Relaxed structures: Imm2 Cu2GeTe3(010) on Pm-3m MgAu(100)

5 cells of Cu2GeTe3(010) on 12 of MgAu(100), with [10-1] along [012]; the film is strained by +2.0% and −1.1% in the plane and +0.0% along its normal. The learned potential PET-MAD placed the film on the substrate, for up to three pairs of terminations. DFT then relaxed up to 6 Å on each side of the interface, with the rest of the substrate held and the rest of the film rigid, and the same atoms of each slab alone.

The interface (48 Au, 20 Cu, 10 Ge, 48 Mg and 30 Te atoms), relaxed in r2SCAN+rVV10:
156
Lattice="3.2533 6.5066 0 -16.2665 6.5066 0 0 0 38.4" pbc="T T F"
Au -1.629 1.624 7.2
Au -11.389 4.878 7.2
Au -8.136 4.878 7.2
Au -4.883 4.878 7.2
Au -1.63 4.878 7.2
Au 1.624 4.878 7.2
Au -14.643 8.131 7.2
Au -11.389 8.131 7.2
Au -8.136 8.131 7.2
Au -4.883 8.131 7.2
Au -1.63 8.131 7.2
Au -11.389 11.384 7.2
Mg -6.509 3.252 8.664
Mg -3.256 3.252 8.664
Mg -0.003 3.252 8.664
Mg -13.016 6.505 8.664
Mg -9.763 6.505 8.664
Mg -6.509 6.505 8.664
Mg -3.256 6.505 8.664
Mg -0.003 6.505 8.664
Mg 3.251 6.505 8.664
Mg -13.016 9.758 8.664
Mg -9.763 9.758 8.664
Mg -6.509 9.758 8.664
Au -1.627 1.628 10.371
Au -11.387 4.881 10.371
Au -8.133 4.881 10.371
Au -4.88 4.881 10.371
Au -1.627 4.881 10.371
Au 1.627 4.881 10.371
Au -14.64 8.135 10.371
Au -11.387 8.135 10.371
Au -8.133 8.135 10.371
Au -4.88 8.135 10.371
Au -1.627 8.135 10.371
Au -11.387 11.388 10.371
Mg 0 0 11.978
Mg -6.507 3.253 11.978
Mg -3.253 3.253 11.978
Mg 0 3.253 11.978
Mg -13.013 6.507 11.978
Mg -9.76 6.507 11.978
Mg -6.507 6.507 11.978
Mg -3.253 6.507 11.978
Mg 0 6.507 11.978
Mg -13.013 9.76 11.978
Mg -9.76 9.76 11.978
Mg -6.507 9.76 11.978
Au -1.627 1.617 13.543
Au -4.911 4.847 13.6
Au -11.345 4.887 13.571
Au -8.131 4.914 13.607
Au -1.614 4.906 13.634
Au 1.591 4.868 13.557
Au -14.651 8.104 13.591
Au -8.128 8.138 13.61
Au -4.91 8.128 13.574
Au -1.641 8.165 13.609
Au -11.37 11.384 13.601
Au -11.317 8.144 13.65
Mg -13.029 9.711 15.146
Mg -6.618 3.218 15.232
Mg -3.174 3.219 15.205
Mg -0.031 3.185 15.198
Mg -12.926 6.484 15.198
Mg -3.305 6.545 15.207
Mg 3.194 6.505 15.151
Mg 0.013 6.566 15.198
Mg -9.674 9.84 15.22
Mg -6.486 9.79 15.249
Mg -9.733 6.474 15.283
Mg -6.511 6.538 15.263
Au -4.934 4.771 16.681
Au 1.614 4.879 16.677
Au -14.713 8.019 16.737
Au -11.446 11.412 16.728
Au -1.559 4.897 16.757
Au -11.253 8.203 16.809
Au -8.119 8.212 16.826
Au -1.592 8.213 16.779
Au -8.157 4.874 17.002
Au -1.6 1.386 17.148
Au -4.947 8.219 17.083
Au -11.248 4.776 17.165
Mg -3.222 6.457 18.211
Mg -12.92 6.601 18.233
Mg -13.063 9.672 18.201
Mg -0.002 3.174 18.336
Mg -3.165 3.299 18.367
Mg -6.605 6.546 18.411
Mg -6.475 3.243 18.541
Mg -0.058 6.307 18.504
Mg -9.905 9.886 18.458
Mg -9.773 6.608 18.555
Mg -12.851 12.818 18.646
Mg -6.387 9.812 18.777
Cu -1.659 1.577 19.808
Cu -4.732 7.844 19.947
Cu -11.527 4.964 20.104
Te -4.866 5.075 20.114
Te 1.65 4.378 20.266
Te -1.789 7.648 20.47
Te -8.481 8.435 20.472
Te -13.989 6.016 20.738
Cu -13.56 8.528 20.736
Cu -3.261 2.897 21.13
Ge -7.701 4.46 22.232
Te -1.349 1.198 22.311
Ge -0.495 3.777 22.518
Te -10.369 5.297 22.48
Te -5.167 8.3 22.54
Te -12.109 9.248 22.683
Ge -9.845 7.936 22.751
Ge -2.846 7.023 22.862
Ge -12.354 12.05 22.969
Te -3.077 4.407 23.157
Cu -11.601 4.897 24.735
Te -6.783 5.022 24.699
Cu 0.841 6.371 24.662
Te -13.791 6.24 24.782
Cu -6.368 7.533 24.757
Cu -13.532 8.781 24.776
Te -8.534 8.843 24.828
Te 0.692 3.807 24.87
Te -1.352 7.672 24.878
Cu -4.685 3.673 25.001
Te -1.034 0.456 26.755
Cu -0.827 2.999 26.828
Cu -7.985 4.3 26.828
Te -2.986 4.36 26.755
Te -10.143 5.661 26.755
Cu -2.779 6.903 26.828
Cu -9.937 8.204 26.828
Te -4.938 8.264 26.755
Te -12.095 9.565 26.755
Cu -11.889 12.108 26.828
Ge -4.251 3.724 28.948
Te 0.501 3.66 28.909
Ge -11.408 5.026 28.948
Te -6.656 4.962 28.909
Te -13.814 6.263 28.909
Ge 0.954 6.327 28.948
Ge -6.203 7.628 28.948
Te -1.451 7.564 28.909
Ge -13.36 8.93 28.948
Te -8.608 8.866 28.909
Cu -1.206 2.801 30.524
Cu -8.363 4.102 30.524
Cu -3.158 6.705 30.524
Cu -10.315 8.006 30.524
Cu -12.267 11.91 30.524
Te -3.132 4.279 31.193
Te -10.29 5.581 31.193
Te 2.073 6.882 31.193
Te -5.085 8.183 31.193
Te -12.242 9.485 31.193

The strained slab of Imm2 Cu2GeTe3(010) alone (20 Cu, 10 Ge and 30 Te atoms), relaxed in r2SCAN+rVV10:
60
Lattice="3.2533 6.5066 0 -16.2665 6.5066 0 0 0 24" pbc="T T F"
Te 0.459 3.656 6.632
Te -6.699 4.957 6.632
Te -13.856 6.258 6.632
Te -1.493 7.56 6.632
Te -8.65 8.861 6.632
Cu -4.784 3.474 7.268
Cu 0.421 6.077 7.268
Cu -6.736 7.378 7.268
Cu -13.893 8.679 7.268
Cu -8.688 11.282 7.268
Ge -0.688 3.074 8.857
Te -3.096 4.306 8.895
Ge -7.846 4.375 8.857
Te -10.253 5.607 8.895
Te 2.11 6.908 8.895
Ge -2.64 6.978 8.857
Te -5.048 8.21 8.895
Ge -9.798 8.279 8.857
Te -12.205 9.511 8.895
Ge -11.75 12.183 8.857
Cu -4.414 3.658 10.98
Te 0.589 3.721 11.046
Cu -11.572 4.96 10.98
Te -6.569 5.023 11.046
Te -13.726 6.324 11.046
Cu 0.791 6.261 10.98
Cu -6.366 7.562 10.98
Te -1.363 7.625 11.046
Cu -13.524 8.864 10.98
Te -8.521 8.927 11.046
Te -1.037 0.467 12.976
Cu -0.83 3.01 13.05
Cu -7.987 4.311 13.05
Te -2.989 4.371 12.976
Te -10.146 5.672 12.976
Cu -2.782 6.914 13.05
Cu -9.939 8.215 13.05
Te -4.941 8.275 12.976
Te -12.098 9.576 12.976
Cu -11.891 12.119 13.05
Te 0.498 3.672 15.13
Te -6.659 4.973 15.13
Te -13.816 6.274 15.13
Te -1.454 7.575 15.13
Te -8.611 8.877 15.13
Ge -4.254 3.735 15.17
Ge -11.411 5.037 15.17
Ge 0.952 6.338 15.17
Ge -6.206 7.64 15.17
Ge -13.363 8.941 15.17
Cu -1.209 2.812 16.746
Cu -8.366 4.113 16.746
Cu -3.161 6.716 16.746
Cu -10.318 8.017 16.746
Cu -12.27 11.921 16.746
Te -3.135 4.29 17.415
Te -10.293 5.592 17.415
Te 2.07 6.893 17.415
Te -5.087 8.194 17.415
Te -12.245 9.496 17.415

The interface (48 Au, 20 Cu, 10 Ge, 48 Mg and 30 Te atoms), relaxed in r2SCAN+rVV10:
156
Lattice="3.2533 6.5066 0 -16.2665 6.5066 0 0 0 38.4" pbc="T T F"
Mg -0.003 0.001 7.187
Mg -6.51 3.254 7.187
Mg -3.257 3.254 7.187
Mg -0.003 3.254 7.187
Mg -13.017 6.508 7.187
Mg -9.763 6.508 7.187
Mg -6.51 6.508 7.187
Mg -3.257 6.508 7.187
Mg -0.003 6.508 7.187
Mg -13.017 9.761 7.187
Mg -9.763 9.761 7.187
Mg -6.51 9.761 7.187
Au -1.628 1.627 8.662
Au -11.388 4.881 8.662
Au -8.134 4.881 8.662
Au -4.881 4.881 8.662
Au -1.628 4.881 8.662
Au 1.626 4.881 8.662
Au -14.641 8.134 8.662
Au -11.388 8.134 8.662
Au -8.134 8.134 8.662
Au -4.881 8.134 8.662
Au -1.628 8.134 8.662
Au -11.388 11.387 8.662
Mg -0.001 0.002 10.357
Mg -6.507 3.255 10.357
Mg -3.254 3.255 10.357
Mg -0.001 3.255 10.357
Mg -13.014 6.508 10.357
Mg -9.761 6.508 10.357
Mg -6.507 6.508 10.357
Mg -3.254 6.508 10.357
Mg -0.001 6.508 10.357
Mg -13.014 9.761 10.357
Mg -9.761 9.761 10.357
Mg -6.507 9.761 10.357
Au -1.627 1.627 11.959
Au -11.387 4.88 11.959
Au -8.133 4.88 11.959
Au -4.88 4.88 11.959
Au -1.627 4.88 11.959
Au 1.627 4.88 11.959
Au -14.64 8.133 11.959
Au -11.387 8.133 11.959
Au -8.133 8.133 11.959
Au -4.88 8.133 11.959
Au -1.627 8.133 11.959
Au -11.387 11.387 11.959
Mg 0.014 3.222 13.575
Mg -6.503 3.252 13.562
Mg -3.266 3.258 13.556
Mg -13.004 6.515 13.6
Mg -9.728 6.521 13.595
Mg -6.517 6.534 13.594
Mg -3.274 6.516 13.566
Mg -0.015 6.487 13.555
Mg -13.015 9.756 13.599
Mg -9.744 9.771 13.585
Mg -6.509 9.794 13.584
Mg -12.995 13.001 13.577
Au -1.671 1.599 15.138
Au -1.657 4.874 15.138
Au -8.08 4.872 15.201
Au -4.913 4.865 15.193
Au 1.586 4.874 15.195
Au -11.357 8.118 15.196
Au -1.604 8.147 15.171
Au -4.887 8.179 15.196
Au -11.33 11.386 15.218
Au -11.37 4.911 15.264
Au -14.616 8.093 15.294
Au -8.095 8.239 15.255
Mg -3.22 6.532 16.738
Mg -3.268 3.187 16.85
Mg -0.14 3.304 16.778
Mg -9.648 6.542 16.79
Mg -12.936 9.665 16.823
Mg -13.025 12.95 16.766
Mg -6.511 3.223 16.89
Mg -0.056 6.501 16.86
Mg -6.509 6.596 16.868
Mg -6.381 9.789 16.946
Mg -9.781 9.885 16.913
Mg -12.981 6.455 17.045
Au 1.708 4.821 18.143
Au -4.821 4.988 18.163
Au -14.873 8.14 18.206
Au -8.197 8.307 18.335
Au -1.605 1.65 18.375
Au -1.83 4.866 18.449
Au -11.243 8.039 18.431
Au -1.694 8.018 18.436
Au -8.044 4.851 18.517
Au -10.948 5.077 18.558
Au -4.67 8.022 18.574
Au -11.743 11.228 18.658
Cu -6.351 9.604 19.893
Te -9.608 10.615 20.343
Te 0.007 5.58 20.44
Cu -4.656 6.055 20.439
Cu -12.131 6.6 20.435
Cu -3.122 1.626 20.476
Te -7.115 6.884 20.476
Cu -13.828 10.933 20.523
Te -5.056 3.309 20.592
Te -14.022 8.351 20.711
Te -5.777 10.071 22.45
Te -1.782 2.297 22.57
Te -10.912 7.31 22.605
Ge -1.299 4.97 22.692
Ge -8.487 6.214 22.673
Te -3.641 6.337 22.684
Ge -15.619 7.642 22.708
Ge -3.276 9.002 22.66
Te -12.861 11.528 22.74
Ge -10.571 10.054 22.764
Cu -3.077 1.716 24.714
Cu -5.015 5.617 24.732
Cu -6.954 9.475 24.683
Te -5.23 3.093 24.83
Cu 2.08 4.297 24.795
Te -0.039 5.678 24.847
Cu -12.197 6.839 24.761
Te -7.188 6.929 24.815
Te -9.136 10.796 24.814
Te -14.314 8.269 24.855
Te -1.65 2.392 26.744
Te -8.807 3.693 26.744
Te -3.602 6.296 26.744
Te -10.759 7.598 26.744
Te -12.711 11.502 26.744
Cu 0.509 1.031 26.817
Cu -1.443 4.935 26.817
Cu -8.6 6.237 26.817
Cu -3.395 8.839 26.817
Cu -10.552 10.14 26.817
Ge -2.914 1.757 28.938
Te -5.32 2.994 28.898
Te -0.115 5.597 28.898
Ge -4.866 5.661 28.938
Te -7.272 6.898 28.898
Ge -12.024 6.962 28.938
Te -14.429 8.2 28.898
Ge -6.818 9.565 28.938
Te -9.224 10.802 28.898
Ge -13.976 10.866 28.938
Cu 0.131 0.833 30.514
Cu -1.821 4.737 30.514
Cu -8.979 6.039 30.514
Cu -3.773 8.641 30.514
Cu -10.93 9.943 30.514
Te -1.796 2.312 31.182
Te -8.953 3.613 31.182
Te -3.748 6.216 31.182
Te -10.905 7.517 31.182
Te -12.857 11.421 31.182
